Relaxed structures from a DFT study of these cases:
- MoO2Cl2 adsorbed on a full inhibitor layer of butylphosphonic acid (bound by BuPO3H2 + OH* → PC4H10O3* + H2O; 4.5 per nm²) on hydroxylated monoclinic ZrO2(-111), with 4.5 bridging OH per nm²
- the reaction [C4H10O3P]H* + MoO2Cl2 → [C4H10O3P]MoO2Cl* + HCl at a full inhibitor layer of butylphosphonic acid (bound by BuPO3H2 + OH* → PC4H10O3* + H2O; 4.5 per nm²) on hydroxylated monoclinic ZrO2(-111), with 4.5 bridging OH per nm²
- the reaction O-H* + MoO2Cl2 → O-MoO2Cl* + HCl at a full inhibitor layer of butylphosphonic acid (bound by BuPO3H2 + OH* → PC4H10O3* + H2O; 4.5 per nm²) on hydroxylated monoclinic ZrO2(-111), with 4.5 bridging OH per nm²
- MoO2Cl2 adsorbed on a full inhibitor layer of butylphosphonic acid (bound by BuPO3H2 + OH* → PC4H10O3* + H2O; 4.5 per nm²), less one molecule per cell, on hydroxylated monoclinic ZrO2(-111), with 4.5 bridging OH per nm²
- the reaction O-H* + MoO2Cl2 → O-MoO2Cl* + HCl at a full inhibitor layer of butylphosphonic acid (bound by BuPO3H2 + OH* → PC4H10O3* + H2O; 4.5 per nm²), less one molecule per cell, on hydroxylated monoclinic ZrO2(-111), with 4.5 bridging OH per nm²
- the reaction [C4H10O3P]H* + MoO2Cl2 → [C4H10O3P]MoOCl2(OH)* at a full inhibitor layer of butylphosphonic acid (bound by BuPO3H2 + OH* → PC4H10O3* + H2O; 4.5 per nm²), less one molecule per cell, on hydroxylated monoclinic ZrO2(-111), with 4.5 bridging OH per nm²

They can include metastable forms and reference structures, such as a clean host or a free molecule. Learned potentials proposed many of the starting structures, and made any amorphous part.

A slab (C24H66O90P6Zr36), relaxed in r2SCAN+rVV10 with the first 45 atoms held:
222
Lattice="11.9703 0 0 -4.9808 11.1149 0 0 0 32.5" pbc="T T F"
H 0.136 2.003 6.001
H 6.455 5.707 6.001
H 0.808 9.414 6
H 7.439 2.711 6.131
H 1.79 6.416 6.131
H -3.862 10.115 6.135
O -0.314 2.757 6.399
O 6.005 6.461 6.4
O 0.357 10.167 6.4
O 7.946 3.331 6.665
O 2.297 7.037 6.664
O -3.355 10.739 6.665
O 10.665 0.424 7.316
O 5.014 4.129 7.315
O -0.636 7.834 7.316
O 4.149 0.677 7.63
O 8.146 0.699 7.563
Zr 9.684 2.355 7.648
O -1.501 4.382 7.631
O 2.496 4.404 7.561
Zr 4.033 6.059 7.648
O -3.155 8.109 7.562
O 4.819 8.087 7.63
Zr -1.617 9.764 7.648
Zr 3.741 2.632 8.046
Zr -1.91 6.337 8.046
Zr 4.411 10.042 8.046
Zr 6.226 0.108 8.101
Zr 0.575 3.813 8.1
Zr 6.894 7.518 8.101
O 1.751 2.014 8.175
O 8.07 5.719 8.178
O 2.42 9.424 8.178
Zr 0.501 0.4 8.405
Zr 6.821 4.106 8.405
Zr 1.17 7.811 8.405
O 5.89 2.14 8.743
O 0.24 5.845 8.743
O 6.559 9.55 8.743
O -0.659 2.231 9.026
O 5.661 5.936 9.027
O 0.01 9.641 9.027
O 8.57 3.07 9.241
O 2.919 6.775 9.241
O -2.731 10.48 9.241
O 3.81 3.041 9.979
O -1.845 6.72 9.992
O 4.465 10.435 9.979
O 6.673 0.198 10.318
O 1.028 3.915 10.32
O 7.354 7.594 10.318
O 0.237 0.308 10.539
O 6.572 4.023 10.546
O 0.906 7.724 10.535
Zr 5.553 2.05 10.879
Zr -0.11 5.754 10.891
Zr 6.208 9.447 10.866
O 4.246 0.473 11.046
O -1.406 4.161 11.045
O 4.915 7.864 11.014
Zr -0.262 2.34 11.15
Zr 6.07 6.04 11.136
Zr 0.387 9.752 11.141
Zr 2.972 7.258 11.239
Zr -2.686 10.959 11.232
Zr 8.624 3.529 11.27
O 9.763 1.718 11.439
O 4.108 5.465 11.434
O -1.554 9.152 11.416
Zr 8.431 0.159 11.586
Zr 2.799 3.883 11.575
Zr -2.835 7.554 11.605
O 1.818 1.881 11.804
O 2.42 9.282 11.845
O 8.143 5.565 11.873
O 7.308 1.989 12.114
O 1.678 5.716 12.102
O -3.981 9.384 12.074
O 4.53 2.954 12.445
O 5.111 10.213 12.443
O -1.106 6.616 12.494
O -0.15 2.849 13.172
O 6.175 6.518 13.165
O 0.423 10.17 13.222
O 8.944 3.65 13.447
O -2.33 11.099 13.418
O 3.334 7.469 13.469
O 8.091 0.019 13.693
O 2.46 3.756 13.7
O -3.182 7.505 13.715
O 0.15 0.193 13.794
Zr 1.534 1.755 13.921
Zr 7.907 5.445 13.995
Zr 2.131 9.182 13.95
O 6.538 3.913 14.232
O 0.891 7.578 14.16
Zr -3.662 9.525 14.24
Zr 2.028 5.765 14.327
Zr 7.645 2.065 14.414
Zr 5.24 10.835 14.413
O 5.683 1.468 14.478
Zr 4.566 3.354 14.452
Zr -1.098 7.081 14.558
Zr 5.048 7.28 14.636
Zr -1.305 3.603 14.696
O 0.171 5.078 14.694
O 6.417 8.934 14.662
Zr -0.705 11.02 14.741
O 9.726 1.671 14.775
O 4.097 5.397 14.819
O -2.307 5.466 15.036
O -1.623 9.118 14.972
O 3.257 1.777 15.131
O 3.913 9.178 15.282
O 6.969 6.415 15.704
O 0.457 1.998 15.751
O 1.247 9.772 15.816
O -3.512 10.816 16.07
H 3.936 9.142 16.247
O 7.475 0.77 16.3
O 8.121 3.378 16.283
H 2.72 2.466 16.408
O 1.99 6.294 16.434
O 5.993 11.098 16.459
P 0.36 0.667 16.582
O -0.459 6.983 16.65
O 5.053 3.543 16.785
O 5.013 7.271 16.843
H -2.855 8.09 16.762
P 1.408 10.942 16.809
O 4.934 0.335 16.879
O -1.434 3.506 16.874
P 6.414 6.734 17.101
O 2.626 3.065 17.227
H 8.546 1.176 17.303
P 0.738 6.326 17.318
P 9.131 3.187 17.406
H -0.298 4.359 17.432
H 6.057 4.653 17.422
H 6.949 8.91 17.68
C -3.099 7.921 17.812
P 4.029 3.247 17.873
O 0.414 4.901 17.88
O 6.44 5.428 17.946
H 4.611 1.223 18.027
O 9.079 1.722 17.961
C 7.36 7.944 17.998
H -2.691 6.936 18.051
H 3.127 8.784 18.123
H 4.049 10.287 18.161
C 0.667 1.147 18.291
H 0.453 2.218 18.332
H -2.649 9.972 18.254
H 1.743 1.052 18.461
H -1.313 8.871 18.465
C 1.915 10.543 18.476
H 3.552 5.421 18.611
H 1 8.242 18.644
C -2.387 8.985 18.642
C 3.214 9.753 18.627
O 4.414 1.97 18.693
H 9.001 5.188 18.699
C 8.858 4.126 18.903
C 1.102 7.181 18.861
H 6.999 0.409 18.956
H 7.086 7.8 19.047
H 1.083 10.049 18.983
C 3.861 4.502 19.119
H 2.15 7.008 19.119
H 10.788 0.588 19.234
H 7.808 3.994 19.168
H 7.035 10.453 19.294
C -0.112 0.416 19.376
H 4.862 4.678 19.518
H -0.853 6.83 19.714
H -1.174 3.836 19.832
H 4.489 7.604 19.834
H 1.882 4.09 19.878
C 0.194 6.794 20.033
H 5.595 8.972 19.956
C 9.739 3.663 20.065
C -2.692 8.9 20.132
C 3.517 9.523 20.105
H 9.618 2.585 20.205
C 2.913 4.088 20.246
H 0.387 5.754 20.309
C 4.665 8.557 20.342
H -3.721 9.184 20.358
H 3.136 3.061 20.549
H -2.554 7.882 20.504
H 2.612 9.148 20.59
H 3.734 10.489 20.573
H -2.044 9.56 20.712
C 0.325 0.892 20.758
H 0.209 1.982 20.808
H 1.397 0.699 20.881
H 0.175 8.731 20.974
H 2.79 6.026 21.178
C 0.401 7.694 21.248
H -2.359 5.449 21.256
C 9.368 4.386 21.355
H 4.805 8.354 21.406
H 8.282 4.334 21.492
C 3.053 5 21.457
H 1.462 7.68 21.518
H 10.448 0.433 21.792
H 4.106 5.032 21.761
C 11.519 0.242 21.894
H 6.679 10.274 21.9
H 1.148 4.469 22.324
H -1.487 7.375 22.284
H -0.825 3.783 22.442
C -0.416 7.294 22.469
C 10.062 3.8 22.575
C 2.195 4.537 22.623
H 9.743 2.769 22.745
H -0.208 6.262 22.758
H -0.137 0.626 22.866
H 2.502 3.545 22.962
H -0.181 7.932 23.323
H 9.846 4.373 23.478
H 2.255 5.219 23.473

A slab (C24Cl2H66MoO92P6Zr36), relaxed in r2SCAN+rVV10 with the first 45 atoms held:
227
Lattice="11.9703 0 0 -4.9808 11.1149 0 0 0 30" pbc="T T F"
H 0.136 2.003 6.001
H 6.455 5.707 6.001
H 0.808 9.414 6
H 7.439 2.711 6.131
H 1.79 6.416 6.131
H -3.862 10.115 6.135
O -0.314 2.757 6.399
O 6.005 6.461 6.4
O 0.357 10.167 6.4
O 7.946 3.331 6.665
O 2.297 7.037 6.664
O -3.355 10.739 6.665
O 10.665 0.424 7.316
O 5.014 4.129 7.315
O -0.636 7.834 7.316
O 4.149 0.677 7.63
O 8.146 0.699 7.563
Zr 9.684 2.355 7.648
O -1.501 4.382 7.631
O 2.496 4.404 7.561
Zr 4.033 6.059 7.648
O -3.155 8.109 7.562
O 4.819 8.087 7.63
Zr -1.617 9.764 7.648
Zr 3.741 2.632 8.046
Zr -1.91 6.337 8.046
Zr 4.411 10.042 8.046
Zr 6.226 0.108 8.101
Zr 0.575 3.813 8.1
Zr 6.894 7.518 8.101
O 1.751 2.014 8.175
O 8.07 5.719 8.178
O 2.42 9.424 8.178
Zr 0.501 0.4 8.405
Zr 6.821 4.106 8.405
Zr 1.17 7.811 8.405
O 5.89 2.14 8.743
O 0.24 5.845 8.743
O 6.559 9.55 8.743
O -0.659 2.231 9.026
O 5.661 5.936 9.027
O 0.01 9.641 9.027
O 8.57 3.07 9.241
O 2.919 6.775 9.241
O -2.731 10.48 9.241
O 3.804 3.037 9.982
O -1.844 6.724 9.99
O 4.467 10.437 9.975
O 6.673 0.195 10.316
O 1.027 3.913 10.32
O 7.354 7.599 10.321
O 0.237 0.31 10.536
O 6.57 4.023 10.547
O 0.908 7.719 10.535
Zr 5.548 2.05 10.882
Zr -0.11 5.753 10.891
Zr 6.212 9.449 10.866
O -1.407 4.162 11.047
O 4.917 7.862 11.014
O 4.249 0.472 11.052
Zr -0.264 2.339 11.143
Zr 6.068 6.044 11.144
Zr 0.394 9.744 11.132
Zr 2.979 7.249 11.242
Zr -2.685 10.965 11.237
Zr 8.621 3.533 11.265
O 9.76 1.721 11.434
O 4.108 5.458 11.435
O -1.55 9.159 11.421
Zr 8.433 0.156 11.58
Zr 2.797 3.873 11.585
Zr -2.835 7.563 11.602
O 1.807 1.881 11.814
O 2.433 9.271 11.839
O 8.136 5.574 11.867
O 7.305 1.986 12.111
O 1.68 5.707 12.112
O -3.974 9.398 12.075
O 4.522 2.954 12.448
O 5.11 10.219 12.432
O -1.11 6.615 12.485
O -0.154 2.843 13.176
O 6.158 6.511 13.182
O 0.438 10.145 13.205
O 2.659 0.02 13.446
O 8.921 3.655 13.431
O 3.355 7.459 13.486
O 8.082 0.006 13.689
O 2.475 3.738 13.727
O -3.184 7.511 13.709
O 0.147 0.192 13.792
Zr 1.485 1.759 13.945
Zr 2.157 9.163 13.947
Zr 7.901 5.453 13.986
O 0.889 7.579 14.147
O 6.52 3.92 14.234
Zr 2.027 5.772 14.331
Zr -3.668 9.531 14.262
O 5.65 1.477 14.433
Zr 7.632 2.066 14.392
Zr 5.224 10.832 14.407
Zr 4.572 3.371 14.463
Zr -1.105 7.082 14.548
O 6.412 8.928 14.627
O 9.718 1.674 14.729
Zr -1.328 3.613 14.681
O 0.175 5.072 14.677
Zr 5.074 7.281 14.696
Zr -0.668 10.959 14.713
O 4.099 5.401 14.872
O -2.307 5.469 15.009
O -1.624 9.109 14.973
O 3.226 1.751 15.229
O 3.919 9.161 15.305
O 7.01 6.411 15.707
O 0.474 1.945 15.792
O 1.251 9.8 15.778
O -3.569 10.745 16.11
H 3.078 1.859 16.243
O 8.173 3.412 16.224
O 7.441 0.821 16.265
H 3.939 9.186 16.272
O 1.953 6.369 16.418
O 5.934 11.076 16.422
P 0.313 0.612 16.618
O -0.537 6.942 16.633
O 4.973 3.471 16.742
O 4.904 0.361 16.812
O -1.387 3.482 16.826
P 1.38 10.982 16.775
O 5.152 7.323 16.921
P 6.495 6.635 17.144
H 8.512 1.223 17.283
H 5.931 4.546 17.278
P 0.696 6.355 17.302
P 9.167 3.214 17.363
H -0.244 4.345 17.407
O 2.993 2.212 17.682
O 0.473 4.895 17.834
O 6.387 5.256 17.847
O 9.05 1.764 17.937
H 8.642 7.37 17.862
P 4.151 3.094 17.975
H 7.422 8.621 18.009
H -1.057 10.782 17.985
C 7.613 7.558 18.192
H 3.066 8.793 18.158
H 4.02 10.279 18.192
C 0.51 1.056 18.343
H 3.121 5.18 18.284
H 0.321 2.133 18.38
C 1.881 10.589 18.43
H 1.566 0.935 18.571
H 9.237 5.249 18.555
H 0.886 8.306 18.564
C 3.152 9.775 18.634
C 8.983 4.218 18.82
C 0.995 7.255 18.822
H 7.016 0.461 18.876
O 5.2 2.337 18.983
C 3.662 4.508 18.956
Cl -1.64 10.08 18.951
H 1.034 10.142 18.954
H 7.929 4.199 19.095
H 2.034 7.094 19.124
H 10.58 0.567 19.247
H 4.563 5.032 19.279
H 6.757 10.366 19.268
C 11.638 0.335 19.385
H -0.992 7.021 19.63
C 7.411 7.182 19.671
H -1.072 3.863 19.78
H 1.792 3.896 19.842
H 7.767 6.168 19.835
H 6.344 7.147 19.897
C 9.833 3.713 19.991
C 0.044 6.904 19.969
H 4.19 7.616 20.001
H 9.676 2.639 20.114
H 5.389 8.904 20.111
C 3.361 9.605 20.136
C 2.821 4.078 20.164
H 0.168 5.849 20.234
H -2.788 8.062 20.512
C 4.415 8.577 20.473
H 7.823 9.15 20.46
H 3.162 3.106 20.555
H 2.406 9.322 20.586
H 3.62 10.576 20.565
C 8.099 8.112 20.661
C 0.128 0.756 20.78
O 7.389 1.775 20.782
H 0.14 1.852 20.822
Mo 5.789 2.302 20.754
H 1.17 0.442 20.921
H 2.382 6.014 20.976
H 0.061 8.819 20.951
H -2.242 5.477 21.216
C 0.289 7.777 21.199
C 9.45 4.421 21.285
C 2.867 5.092 21.3
O 5.796 3.857 21.403
H 8.36 4.396 21.393
H 1.355 7.745 21.446
H 3.908 5.349 21.511
H 4.494 8.413 21.55
H 10.195 0.543 21.792
C 11.232 0.22 21.909
H 6.257 10.243 21.934
Cl 4.567 0.914 22.05
C 7.746 7.755 22.099
H 8.056 6.736 22.344
H -1.58 7.427 22.255
H 6.667 7.812 22.259
H -0.801 3.728 22.414
H 1.172 4.269 22.368
C -0.506 7.349 22.424
C 10.083 3.787 22.513
C 2.204 4.568 22.563
H 9.713 2.77 22.654
H -0.287 6.312 22.691
H -3.745 8.433 22.808
H 11.582 0.575 22.881
H 2.732 3.69 22.944
H -0.263 7.974 23.286
H 9.862 4.356 23.418
H 2.19 5.32 23.354

A slab (C24ClH65MoO92P6Zr36), relaxed in r2SCAN+rVV10 with the first 45 atoms held:
225
Lattice="11.9703 0 0 -4.9808 11.1149 0 0 0 30" pbc="T T F"
H 0.136 2.003 6.001
H 6.455 5.707 6.001
H 0.808 9.414 6
H 7.439 2.711 6.131
H 1.79 6.416 6.131
H -3.862 10.115 6.135
O -0.314 2.757 6.399
O 6.005 6.461 6.4
O 0.357 10.167 6.4
O 7.946 3.331 6.665
O 2.297 7.037 6.664
O -3.355 10.739 6.665
O 10.665 0.424 7.316
O 5.014 4.129 7.315
O -0.636 7.834 7.316
O 4.149 0.677 7.63
O 8.146 0.699 7.563
Zr 9.684 2.355 7.648
O -1.501 4.382 7.631
O 2.496 4.404 7.561
Zr 4.033 6.059 7.648
O -3.155 8.109 7.562
O 4.819 8.087 7.63
Zr -1.617 9.764 7.648
Zr 3.741 2.632 8.046
Zr -1.91 6.337 8.046
Zr 4.411 10.042 8.046
Zr 6.226 0.108 8.101
Zr 0.575 3.813 8.1
Zr 6.894 7.518 8.101
O 1.751 2.014 8.175
O 8.07 5.719 8.178
O 2.42 9.424 8.178
Zr 0.501 0.4 8.405
Zr 6.821 4.106 8.405
Zr 1.17 7.811 8.405
O 5.89 2.14 8.743
O 0.24 5.845 8.743
O 6.559 9.55 8.743
O -0.659 2.231 9.026
O 5.661 5.936 9.027
O 0.01 9.641 9.027
O 8.57 3.07 9.241
O 2.919 6.775 9.241
O -2.731 10.48 9.241
O 3.804 3.037 9.982
O -1.842 6.725 9.99
O 4.469 10.439 9.976
O 6.672 0.196 10.316
O 1.028 3.912 10.32
O 7.355 7.602 10.319
O 0.239 0.311 10.537
O 6.568 4.02 10.545
O 0.907 7.719 10.537
Zr 5.549 2.051 10.883
Zr -0.108 5.752 10.891
Zr 6.21 9.45 10.866
O 4.248 0.472 11.05
O -1.403 4.16 11.049
O 4.912 7.865 11.003
Zr -0.262 2.339 11.149
Zr 6.067 6.042 11.132
Zr 0.393 9.748 11.137
Zr 2.976 7.252 11.241
Zr -2.682 10.969 11.24
Zr 8.624 3.527 11.262
O 9.765 1.718 11.435
O 4.106 5.46 11.434
O -1.55 9.159 11.425
Zr 8.433 0.156 11.581
Zr 2.798 3.873 11.586
Zr -2.835 7.562 11.599
O 1.807 1.883 11.82
O 2.429 9.277 11.837
O 8.142 5.569 11.851
O 7.309 1.985 12.107
O 1.677 5.705 12.113
O -3.971 9.4 12.073
O 5.113 10.216 12.439
O 4.518 2.953 12.452
O -1.111 6.613 12.488
O 6.164 6.528 13.15
O -0.153 2.84 13.188
O 0.434 10.151 13.214
O 8.933 3.65 13.428
O 2.667 0.028 13.456
O 3.342 7.461 13.472
O 8.084 0.012 13.688
O 2.477 3.74 13.732
O -3.188 7.503 13.706
O 0.152 0.197 13.801
Zr 2.148 9.17 13.947
Zr 1.495 1.763 13.954
Zr 7.904 5.445 13.963
O 6.522 3.913 14.19
O 0.887 7.575 14.158
Zr -3.656 9.531 14.246
Zr 2.024 5.772 14.33
O 5.656 1.485 14.44
Zr 7.631 2.059 14.397
Zr 5.232 10.837 14.414
Zr 4.582 3.38 14.466
Zr -1.104 7.073 14.549
O 6.429 8.927 14.63
O 9.723 1.672 14.742
Zr -1.333 3.61 14.691
O 0.167 5.072 14.681
Zr 5.069 7.29 14.656
Zr -0.664 10.959 14.755
O 4.097 5.417 14.861
O -2.322 5.468 15.023
O -1.624 9.095 14.972
O 3.238 1.764 15.246
O 3.922 9.169 15.285
O 6.907 6.319 15.643
O 0.492 1.945 15.815
O 1.251 9.791 15.777
O -3.547 10.737 16.102
O 8.144 3.418 16.216
O 7.463 0.793 16.279
H 3.106 1.871 16.261
H 3.968 9.169 16.251
O 1.955 6.342 16.427
O 5.958 11.076 16.439
P 0.341 0.604 16.623
O -0.534 6.916 16.658
O 4.918 0.372 16.8
O -1.42 3.465 16.845
O 5.001 3.563 16.771
P 1.371 10.975 16.78
O 5.199 7.452 16.894
P 6.52 6.724 17.077
H 8.451 1.246 17.314
P 0.699 6.307 17.308
H 7.755 8.69 17.346
P 9.122 3.235 17.372
H -0.262 4.3 17.41
H 5.934 4.694 17.39
H -3.192 7.259 17.445
O 3.033 2.247 17.705
O 0.48 4.836 17.813
C 7.831 7.691 17.794
O 6.382 5.432 17.927
O 8.974 1.803 17.979
P 4.188 3.134 17.99
H 3.044 8.753 18.164
H 3.991 10.239 18.25
C 0.591 0.993 18.361
H 0.559 2.085 18.416
H 3.16 5.209 18.376
C 1.85 10.546 18.436
H 9.181 5.309 18.51
H 1.624 0.729 18.594
H 0.842 8.221 18.645
C 3.116 9.725 18.664
C 8.918 4.286 18.797
H 6.977 0.408 18.906
C 1.005 7.165 18.857
H 0.983 10.093 18.924
O 5.269 2.374 18.973
C 3.69 4.508 19.026
H 10.573 0.683 19.138
H 7.859 4.29 19.05
H 2.058 7.047 19.124
C 7.788 7.778 19.316
H 6.648 10.414 19.346
C 11.597 0.394 19.38
H 4.584 5.018 19.391
H -3.201 9.694 19.412
H 6.799 8.118 19.626
H -0.931 6.702 19.715
H 7.907 6.78 19.75
H -2.132 8.337 19.655
H 1.801 3.864 19.84
H -1.172 3.971 19.835
C -3.13 8.715 19.896
C 9.728 3.817 20.009
C 0.119 6.72 20.025
H 4.184 7.554 20.005
H 9.574 2.745 20.152
C 2.825 4.014 20.193
C 3.284 9.527 20.17
H 0.366 5.689 20.292
H 5.319 8.858 20.344
H 3.148 3.012 20.517
C 4.318 8.489 20.558
H 2.31 9.249 20.58
H 3.531 10.491 20.622
C -0.011 0.887 20.78
O 7.396 1.7 20.822
H 0.051 1.982 20.755
Mo 5.78 2.176 20.75
H 0.996 0.54 21.04
H -0.068 8.634 20.999
H -2.429 5.616 21.168
H 2.363 5.876 21.168
C 0.301 7.628 21.239
H 8.191 4.513 21.337
C 9.284 4.556 21.266
C 2.857 4.932 21.408
H 1.373 7.741 21.43
C -3.307 8.855 21.401
H 9.967 0.857 21.627
O 5.688 3.641 21.575
H 3.893 5.18 21.646
H 4.276 8.259 21.626
H 7.71 9.335 21.632
Cl 4.505 0.608 21.774
C 10.963 0.468 21.852
H -3.316 7.875 21.884
H -2.513 9.449 21.856
H 5.9 10.496 21.923
H 1.174 3.979 22.393
H -1.435 7.018 22.401
H -0.992 3.93 22.468
C 9.889 3.98 22.536
C -0.356 7.118 22.512
C 2.201 4.28 22.616
H 9.523 2.966 22.708
H 11.253 0.845 22.835
H 0.039 6.137 22.784
H 2.747 3.378 22.908
H -0.172 7.797 23.346
H 9.638 4.583 23.411
H 2.177 4.949 23.478

A slab (C20Cl2H57MoO90P5Zr36), relaxed in r2SCAN+rVV10 with the first 45 atoms held:
211
Lattice="11.9703 0 0 -4.9808 11.1149 0 0 0 32.5" pbc="T T F"
H 0.136 2.003 6.001
H 6.455 5.707 6.001
H 0.808 9.414 6
H 7.439 2.711 6.131
H 1.79 6.416 6.131
H -3.862 10.115 6.135
O -0.314 2.757 6.399
O 6.005 6.461 6.4
O 0.357 10.167 6.4
O 7.946 3.331 6.665
O 2.297 7.037 6.664
O -3.355 10.739 6.665
O 10.665 0.424 7.316
O 5.014 4.129 7.315
O -0.636 7.834 7.316
O 4.149 0.677 7.63
O 8.146 0.699 7.563
Zr 9.684 2.355 7.648
O -1.501 4.382 7.631
O 2.496 4.404 7.561
Zr 4.033 6.059 7.648
O -3.155 8.109 7.562
O 4.819 8.087 7.63
Zr -1.617 9.764 7.648
Zr 3.741 2.632 8.046
Zr -1.91 6.337 8.046
Zr 4.411 10.042 8.046
Zr 6.226 0.108 8.101
Zr 0.575 3.813 8.1
Zr 6.894 7.518 8.101
O 1.751 2.014 8.175
O 8.07 5.719 8.178
O 2.42 9.424 8.178
Zr 0.501 0.4 8.405
Zr 6.821 4.106 8.405
Zr 1.17 7.811 8.405
O 5.89 2.14 8.743
O 0.24 5.845 8.743
O 6.559 9.55 8.743
O -0.659 2.231 9.026
O 5.661 5.936 9.027
O 0.01 9.641 9.027
O 8.57 3.07 9.241
O 2.919 6.775 9.241
O -2.731 10.48 9.241
O 3.809 3.032 10
O -1.849 6.714 9.982
O 4.471 10.44 9.976
O 6.683 0.212 10.321
O 1.032 3.897 10.324
O 7.341 7.592 10.311
O 0.243 0.322 10.54
O 6.565 4.02 10.545
O 0.908 7.721 10.541
Zr 5.541 2.057 10.899
Zr -0.099 5.745 10.88
Zr 6.2 9.455 10.871
O 4.245 0.469 11.012
O 4.909 7.867 11.043
O -1.405 4.165 11.071
Zr 0.402 9.758 11.135
Zr -0.251 2.341 11.16
Zr 8.611 3.543 11.245
Zr 6.05 6.049 11.153
Zr -2.678 10.952 11.228
Zr 2.963 7.237 11.251
O 9.756 1.751 11.423
O 4.098 5.437 11.415
O -1.533 9.145 11.433
Zr 8.451 0.175 11.573
Zr 2.807 3.863 11.613
Zr -2.849 7.555 11.575
O 1.85 1.865 11.819
O 2.453 9.279 11.833
O 8.105 5.576 11.867
O -3.989 9.386 12.047
O 1.661 5.683 12.106
O 7.3 2.001 12.152
O 5.157 10.287 12.446
O 4.569 2.925 12.529
O -1.129 6.596 12.455
O -0.07 2.861 13.186
O 6.096 6.465 13.205
O 0.5 10.347 13.175
O 8.881 3.686 13.421
O 3.299 7.357 13.44
O -2.337 11.036 13.4
O 8.093 0.062 13.657
O -3.217 7.487 13.67
O 2.456 3.771 13.757
O 0.202 0.194 13.935
Zr 1.602 1.713 13.931
Zr 2.236 9.164 13.934
Zr 7.818 5.461 13.989
O 0.877 7.631 14.1
Zr -3.666 9.493 14.23
Zr 2.007 5.812 14.345
Zr 7.828 2.043 14.386
O 6.525 3.803 14.384
Zr -1.13 7.075 14.486
Zr 5.196 10.766 14.483
O 9.87 1.722 14.578
Zr 4.512 3.453 14.57
Zr -1.329 3.697 14.577
O 6.409 8.92 14.632
O 0.119 5.166 14.661
Zr 5.008 7.374 14.74
Zr -0.67 10.898 14.699
O 3.455 1.689 14.95
O 4.042 5.415 14.919
O -1.615 9.091 14.87
O -2.37 5.491 15.013
O 3.94 9.141 15.07
O 5.972 1.223 15.306
O 7.001 6.444 15.708
O 1.128 9.786 15.726
O 0.89 1.764 15.993
O 8.281 0.518 16.149
H 0.737 9.025 16.188
O -3.551 10.416 16.204
O 8.356 3.18 16.291
O 11.009 0.05 16.493
O 1.865 6.434 16.456
O -0.529 7.236 16.55
P 0.511 0.421 16.708
O -1.197 3.48 16.686
H 1.74 2.719 16.759
O 4.686 3.501 16.827
Mo 6.734 0.434 16.935
O 5.068 7.192 16.929
P 6.432 6.556 17.134
O 2.194 3.525 17.192
H 5.875 4.444 17.318
H -0.266 4.518 17.346
P 0.605 6.562 17.322
H 10.035 1.002 17.411
P 9.435 3.087 17.367
Cl -0.704 10.862 17.481
O 6.425 5.143 17.782
P 3.579 3.5 17.875
O 0.161 5.198 17.935
H 7.484 8.524 17.894
O 6.598 1.733 17.998
O 9.652 1.69 18.028
H 8.488 7.107 18.138
C 7.467 7.488 18.245
C 0.725 0.784 18.45
H 4.015 1.444 18.418
H 8.998 5.137 18.391
H 3.485 5.796 18.422
H 0.861 8.555 18.526
Cl 2.629 10.081 18.531
H 0.369 1.816 18.551
H 1.794 0.803 18.671
O 3.716 2.283 18.849
C 9.192 4.141 18.793
C 0.832 7.509 18.821
C 3.646 4.878 18.997
H 5.959 10.778 19.048
H 7.18 3.566 19.339
H -1.786 4.189 19.259
H 1.805 7.287 19.264
H -1.258 7.493 19.311
H 4.679 4.9 19.355
C 6.958 11.008 19.433
H -4.492 10.055 19.545
C 6.966 7.358 19.697
C 8.132 3.748 19.832
H 6.524 6.367 19.841
C -0.308 7.293 19.82
H 1.663 4.886 19.863
H 6.162 8.08 19.869
H 8.64 1.67 20.1
H -0.332 6.242 20.119
C 2.695 4.739 20.191
H 0.323 10.092 20.181
H -1.412 9.817 20.313
H 7.985 4.622 20.477
H 8.894 6.854 20.489
H -0.586 1.57 20.639
H 2.755 3.723 20.59
C 8.465 2.552 20.717
C 8.064 7.523 20.742
H -3.495 8.538 20.71
C -0.167 0.569 20.793
C -0.452 9.657 20.813
H 3.002 6.747 20.933
H 6.41 2.04 21.148
C -0.211 8.174 21.065
H 0.827 0.713 21.233
H 9.395 2.745 21.266
C 3.045 5.718 21.308
H 4.928 10.784 21.318
H 0.772 8.036 21.528
H 4.085 5.553 21.612
C 7.331 2.269 21.692
C 5.929 10.901 21.742
H -0.943 7.809 21.794
H -0.464 10.216 21.751
H 6.334 9.903 21.924
C 7.566 7.197 22.143
H 1.082 5.714 22.231
H 7.244 6.154 22.205
H 7.559 1.416 22.334
H 7.133 3.13 22.337
H 6.71 7.818 22.418
C 2.127 5.561 22.512
H 10.811 0.285 22.708
H 2.211 4.558 22.935
H 8.345 7.352 22.892
H 2.368 6.279 23.298
